Relaxed crystal structures

Tm6Ni2Sn (Immm), relaxed in r2SCAN:
{"group": "Immm", "cell": {"a": 9.158, "b": 9.494, "c": 9.917}, "sites": [["Tm", "8l", 0, 0.2922, 0.2301], ["Tm", "8m", 0.1919, 0, 0.1737], ["Tm", "8n", 0.2951, 0.3186, 0], ["Ni", "4g", 0, 0.1462, 0], ["Ni", "4i", 0, 0, 0.3737], ["Sn", "2b", 0, 0.5, 0.5], ["Sn", "2d", 0.5, 0, 0.5]]}

Tm6Ni2Ga (Immm), relaxed in r2SCAN:
{"group": "Immm", "cell": {"a": 9.113, "b": 9.373, "c": 9.683}, "sites": [["Tm", "8l", 0, 0.3025, 0.2353], ["Tm", "8m", 0.1944, 0, 0.1727], ["Tm", "8n", 0.2838, 0.3201, 0], ["Ni", "4g", 0, 0.151, 0], ["Ni", "4i", 0, 0, 0.3777], ["Ga", "2b", 0, 0.5, 0.5], ["Ga", "2d", 0.5, 0, 0.5]]}

Dy6Ni2Sn (Immm), relaxed in r2SCAN:
{"group": "Immm", "cell": {"a": 9.253, "b": 9.705, "c": 10.077}, "sites": [["Dy", "8l", 0, 0.2944, 0.2292], ["Dy", "8m", 0.1908, 0, 0.1739], ["Dy", "8n", 0.2951, 0.3191, 0], ["Ni", "4g", 0, 0.1455, 0], ["Ni", "4i", 0, 0, 0.3752], ["Sn", "2b", 0, 0.5, 0.5], ["Sn", "2d", 0.5, 0, 0.5]]}

Dy6Ni2Si (Immm), relaxed in r2SCAN:
{"group": "Immm", "cell": {"a": 9.051, "b": 9.611, "c": 9.883}, "sites": [["Dy", "8l", 0, 0.3112, 0.2374], ["Dy", "8m", 0.1851, 0, 0.1659], ["Dy", "8n", 0.287, 0.3262, 0], ["Ni", "4g", 0, 0.1988, 0], ["Ni", "4i", 0, 0, 0.3713], ["Si", "2b", 0, 0.5, 0.5], ["Si", "2d", 0.5, 0, 0.5]]}

Dy6Ni2Pb (Immm), relaxed in r2SCAN:
{"group": "Immm", "cell": {"a": 9.311, "b": 9.786, "c": 10.07}, "sites": [["Dy", "8l", 0, 0.29, 0.2272], ["Dy", "8m", 0.1915, 0, 0.1741], ["Dy", "8n", 0.2975, 0.3196, 0], ["Ni", "4g", 0, 0.14, 0], ["Ni", "4i", 0, 0, 0.374], ["Pb", "2b", 0, 0.5, 0.5], ["Pb", "2d", 0.5, 0, 0.5]]}

Dy6Ni2Ge (Immm), no spin, relaxed in r2SCAN:
{"group": "Immm", "cell": {"a": 9.112, "b": 9.623, "c": 9.893}, "sites": [["Dy", "8l", 0, 0.3044, 0.2305], ["Dy", "8m", 0.1912, 0, 0.1708], ["Dy", "8n", 0.2878, 0.3221, 0], ["Ni", "4g", 0, 0.1519, 0], ["Ni", "4i", 0, 0, 0.3756], ["Ge", "2b", 0, 0.5, 0.5], ["Ge", "2d", 0.5, 0, 0.5]]}

Tm6Ni2Sn (Immm), relaxed in PBEsol:
{"group": "Immm", "cell": {"a": 9.028, "b": 9.369, "c": 9.871}, "sites": [["Tm", "8l", 0, 0.2942, 0.2333], ["Tm", "8m", 0.1914, 0, 0.1748], ["Tm", "8n", 0.2925, 0.3172, 0], ["Ni", "4g", 0, 0.1496, 0], ["Ni", "4i", 0, 0, 0.3759], ["Sn", "2b", 0, 0.5, 0.5], ["Sn", "2d", 0.5, 0, 0.5]]}

Tm6Ni2Ge (Immm), relaxed in r2SCAN:
{"group": "Immm", "cell": {"a": 9.028, "b": 9.395, "c": 9.736}, "sites": [["Tm", "8l", 0, 0.3032, 0.2326], ["Tm", "8m", 0.1911, 0, 0.1715], ["Tm", "8n", 0.2852, 0.321, 0], ["Ni", "4g", 0, 0.1534, 0], ["Ni", "4i", 0, 0, 0.3768], ["Ge", "2b", 0, 0.5, 0.5], ["Ge", "2d", 0.5, 0, 0.5]]}

Er6Ni2Ga (Immm), relaxed in r2SCAN:
{"group": "Immm", "cell": {"a": 9.146, "b": 9.442, "c": 9.74}, "sites": [["Er", "8l", 0, 0.303, 0.2348], ["Er", "8m", 0.1941, 0, 0.1725], ["Er", "8n", 0.2846, 0.3204, 0], ["Ni", "4g", 0, 0.1507, 0], ["Ni", "4i", 0, 0, 0.3777], ["Ga", "2b", 0, 0.5, 0.5], ["Ga", "2d", 0.5, 0, 0.5]]}

Tm6Ni2Si (Immm), relaxed in r2SCAN:
{"group": "Immm", "cell": {"a": 9.006, "b": 9.353, "c": 9.712}, "sites": [["Tm", "8l", 0, 0.3059, 0.2348], ["Tm", "8m", 0.1906, 0, 0.171], ["Tm", "8n", 0.2827, 0.3215, 0], ["Ni", "4g", 0, 0.1593, 0], ["Ni", "4i", 0, 0, 0.3776], ["Si", "2b", 0, 0.5, 0.5], ["Si", "2d", 0.5, 0, 0.5]]}

Tm6Ni2Pb (Immm), relaxed in r2SCAN:
{"group": "Immm", "cell": {"a": 9.229, "b": 9.579, "c": 9.899}, "sites": [["Tm", "8l", 0, 0.2871, 0.2275], ["Tm", "8m", 0.1935, 0, 0.1737], ["Tm", "8n", 0.2981, 0.3191, 0], ["Ni", "4g", 0, 0.1396, 0], ["Ni", "4i", 0, 0, 0.3715], ["Pb", "2b", 0, 0.5, 0.5], ["Pb", "2d", 0.5, 0, 0.5]]}
